Relaxed surfaces of GeLi (P2/m)

Miller indices refer to the conventional cell with roughly a = 4.8 Å, b = 2.8 Å, c = 7.0 Å, beta = 104.5°. A slab's termination, or an adsorbate's site, needn't be the most stable one. Unless it was free, the lattice is the bulk crystal's, which may come from another functional.

A (001) slab (6 Ge and 6 Li atoms), relaxed in r2SCAN with the first 4 atoms held:
12
Lattice="2.8189 0 0 0 4.8542 0 0 0 25.4835" pbc="T T F"
Ge 0 0 11.626
Li 1.409 2.427 11.626
Li 1.409 0.831 13.858
Ge 0 3.256 13.966
Li 1.409 2.624 7.005
Ge 0 0.229 7.125
Ge 0 1.564 9.314
Li 1.409 4.006 9.364
Li 1.409 2.248 16.181
Ge 0 4.688 16.173
Ge 0 3.323 18.36
Li 1.409 0.864 18.538

A (001) slab (6 Ge and 6 Li atoms), relaxed in r2SCAN:
12
Lattice="2.8189 0 0 0 4.8542 0 0 0 25.5671" pbc="T T F"
Li 1.409 4.215 6.907
Ge 0 1.791 7.01
Ge 0 0.362 9.125
Li 1.409 2.807 9.356
Li 1.409 0.807 11.484
Ge 0 3.199 11.78
Ge 0 4.731 13.787
Li 1.409 2.269 14.084
Li 1.409 0.269 16.211
Ge 0 2.714 16.442
Ge 0 1.286 18.557
Li 1.409 3.716 18.66

A (11-2) slab (15 Ge and 15 Li atoms), relaxed in r2SCAN:
30
Lattice="5.6133 0 0 1.2447 7.9042 0 0 0 23.0601" pbc="T T F"
Li 1.225 5.223 6.795
Li 2.915 0.048 7.116
Ge 4.097 4.871 7.07
Li 5.664 2.598 7.523
Ge 2.831 2.847 7.602
Ge 1.322 7.801 7.566
Ge 2.771 6.203 8.94
Li 5.467 6.264 9.146
Ge 4.344 1.048 9.471
Li 1.537 1.135 9.469
Ge 1.432 4.018 9.592
Li 4.235 3.89 9.678
Ge 6.794 7.543 11.389
Li 4.023 7.564 11.379
Ge 2.782 2.456 11.53
Li 5.589 2.456 11.53
Li 2.786 5.253 11.681
Ge 5.628 5.274 11.671
Li 1.33 1.023 13.382
Ge 4.132 0.894 13.468
Li 4.028 3.777 13.591
Ge 1.221 3.865 13.589
Li 1.342 6.553 13.915
Ge 4.038 6.614 14.12
Ge 2.734 2.066 15.458
Li 5.514 2.315 15.537
Ge 5.487 5.016 15.494
Li 2.65 4.864 15.944
Ge 1.467 0.041 15.99
Li 5.584 7.594 16.265

A (110) slab (15 Ge and 15 Li atoms), relaxed in r2SCAN:
30
Lattice="5.6133 0 0 -1.5375 6.8857 0 0 0 24.7393" pbc="T T F"
Li 2.707 2.668 7.025
Ge -0.076 2.666 7.137
Li 4.123 0.284 7.487
Ge 1.297 0.419 7.61
Ge 1.198 4.756 7.916
Li 4.078 4.92 7.949
Li 1.408 2.345 9.521
Ge 4.246 2.41 9.488
Ge 0.025 0.014 9.882
Li 2.846 0.043 9.955
Ge -0.068 4.531 10.235
Li 2.743 4.596 10.427
Ge 2.832 2.144 11.842
Li 0.008 2.009 11.909
Li -0.146 6.57 12.37
Ge 2.66 6.57 12.37
Li 1.236 4.244 12.83
Ge 4.026 4.109 12.897
Li 4.115 1.658 14.312
Ge 1.313 1.722 14.504
Li 4.012 6.21 14.784
Ge 1.22 6.24 14.857
Li -0.164 3.909 15.218
Ge 2.612 3.843 15.251
Li 2.78 1.334 16.79
Ge 0.047 1.497 16.823
Ge -0.052 5.834 17.129
Li 2.735 5.969 17.253
Ge 1.321 3.587 17.603
Li 4.151 3.586 17.714

A (11-1) slab (30 Ge and 30 Li atoms), relaxed in r2SCAN:
60
Lattice="5.6133 0 0 -0.2927 14.0003 0 0 0 25.9478" pbc="T T F"
Li 3.809 13.672 7.001
Ge 0.994 13.303 7.303
Li 1.488 1.94 7.932
Li 3.847 9.082 8.086
Ge 4.25 2.086 8.195
Li 2.74 4.717 8.155
Ge -0.048 4.162 8.325
Ge 1.013 9.13 8.289
Ge 2.348 11.358 8.259
Li 5.146 11.435 8.336
Li 5.363 6.765 9.032
Ge 2.48 7.183 9.342
Ge 5.603 0.01 9.447
Li 2.791 0.062 9.474
Ge 2.879 2.63 10.445
Li 0.101 2.522 10.526
Ge 4.221 4.792 10.517
Li 1.39 4.964 10.612
Li 2.61 9.568 10.557
Ge -0.164 9.672 10.591
Ge 1.083 11.886 10.636
Li 3.867 12.01 10.702
Ge 4.25 0.514 11.749
Ge 1.298 7.427 11.677
Li 4.085 7.383 11.654
Li 1.411 0.541 11.864
Ge 1.416 3.183 12.85
Ge 4.055 10.187 12.815
Li 4.21 3.103 12.88
Li 1.261 10.055 12.873
Ge 2.611 5.431 13.098
Li 5.43 5.511 13.068
Ge 5.293 12.428 13.133
Li 2.473 12.559 13.074
Li 2.616 8.073 14.083
Ge 5.39 8.101 14.199
Ge 2.729 1.187 14.271
Li 5.555 1.231 14.294
Li -0.133 10.604 15.246
Li 2.637 3.65 15.336
Ge 2.652 10.728 15.312
Ge 5.419 3.822 15.431
Li 3.926 6.092 15.422
Ge 3.898 12.943 15.357
Li 1.124 13.046 15.39
Ge 1.148 5.984 15.502
Li 1.236 8.552 16.474
Ge 4.037 8.604 16.501
Ge 1.547 1.431 16.605
Li 4.278 1.849 16.916
Ge 4.075 4.452 17.623
Li 4.201 11.179 17.612
Ge 1.386 11.256 17.689
Ge 2.721 13.484 17.659
Li 1.287 3.897 17.793
Ge 5.39 6.528 17.753
Li -0.112 13.532 17.861
Li 2.539 6.674 18.016
Ge 2.74 9.311 18.645
Li -0.075 8.942 18.947
